Relaxed point defects in Ti5N4 (P-3m1)

Each is one defect in a periodic cell, named by the atoms that it adds and removes. Nearby atoms may have rearranged, and its site needn't be the most stable one. Unless it was free, the lattice is the bulk crystal's, which may come from another functional.

One N vacancy (N47Ti60), relaxed in r2SCAN:
107
Lattice="-8.9886 -5.1895 0 8.9886 -5.1895 0 0 0 12.0554" pbc="T T T"
Ti -1.547 -7.756 0.036
Ti 1.547 -7.756 0.036
Ti 0 -0.057 0.036
N -1.495 -9.512 1.212
N 1.495 -9.512 1.212
N -3.001 -6.916 1.218
N 0 -6.923 1.212
N 3.001 -6.916 1.218
N -4.493 -4.324 1.21
N -1.5 -4.324 1.21
N 1.5 -4.324 1.21
N 4.493 -4.324 1.21
N -2.996 -1.732 1.21
N 0 -1.736 1.218
N 2.996 -1.732 1.21
Ti -2.99 -8.65 2.448
Ti 0 -8.649 2.438
Ti 2.99 -8.65 2.448
Ti -4.496 -6.054 2.442
Ti -1.494 -6.06 2.448
Ti 1.494 -6.06 2.448
Ti 4.496 -6.054 2.442
Ti -7.493 -6.048 2.448
Ti 7.493 -6.048 2.448
Ti 0 -3.462 2.442
Ti -2.996 -3.46 2.463
Ti 2.996 -3.46 2.463
N 0 -10.378 3.683
N -1.497 -7.785 3.683
N 1.497 -7.785 3.683
N -5.988 -5.192 3.676
N -2.996 -5.188 3.676
N 0 -5.185 3.676
N 2.996 -5.188 3.676
N 5.988 -5.192 3.676
N -4.493 -2.596 3.676
N -1.5 -2.595 3.676
N 1.5 -2.595 3.676
N 4.493 -2.596 3.676
Ti -1.496 -9.513 4.826
Ti 1.496 -9.513 4.826
Ti -3.001 -6.917 4.823
Ti 0 -6.921 4.826
Ti 3.001 -6.917 4.823
Ti -4.495 -4.322 4.833
Ti -1.5 -4.327 4.833
Ti 1.5 -4.327 4.833
Ti 4.495 -4.322 4.833
Ti -2.993 -1.73 4.833
Ti 0 -1.736 4.823
Ti 2.993 -1.73 4.833
Ti -2.995 -8.648 7.214
Ti 2.995 -8.648 7.214
Ti -4.49 -6.057 7.237
Ti -1.499 -6.056 7.214
Ti 1.499 -6.056 7.214
Ti 4.49 -6.057 7.237
Ti -2.996 -3.46 7.224
Ti 0 -3.454 7.237
Ti 2.996 -3.46 7.224
Ti -1.496 -0.865 7.214
Ti 1.496 -0.865 7.214
Ti 0 -8.649 7.275
N -1.5 -7.783 8.381
N 1.5 -7.783 8.381
N -5.996 -5.187 8.375
N -2.998 -5.188 8.377
N 0 -5.194 8.375
N 2.998 -5.188 8.377
N 5.996 -5.187 8.375
N -4.492 -2.594 8.377
N -1.499 -2.597 8.377
N 1.499 -2.597 8.377
N 4.492 -2.594 8.377
N 0 -0.002 8.381
Ti -2.979 -6.929 9.61
Ti 0 -6.855 9.583
Ti 2.979 -6.929 9.61
Ti -7.435 -4.357 9.583
Ti 7.435 -4.357 9.583
Ti -4.5 -4.315 9.611
Ti -1.504 -4.334 9.611
Ti 1.504 -4.334 9.611
Ti 4.5 -4.315 9.611
Ti -2.985 -1.73 9.611
Ti 0 -1.71 9.61
Ti 2.985 -1.73 9.611
N -2.988 -8.65 10.838
N 2.988 -8.65 10.838
N -4.496 -6.054 10.845
N -1.493 -6.061 10.838
N 1.493 -6.061 10.838
N 4.496 -6.054 10.845
N -7.494 -6.047 10.838
N 7.494 -6.047 10.838
N -2.996 -3.46 10.843
N 0 -3.462 10.845
N 2.996 -3.46 10.843
Ti -6.018 -5.175 12.046
Ti -2.981 -5.198 12.046
Ti 0 -5.219 12.046
Ti 2.981 -5.198 12.046
Ti 6.018 -5.175 12.046
Ti -4.509 -2.604 12.046
Ti -1.499 -2.577 12.046
Ti 1.499 -2.577 12.046
Ti 4.509 -2.604 12.046
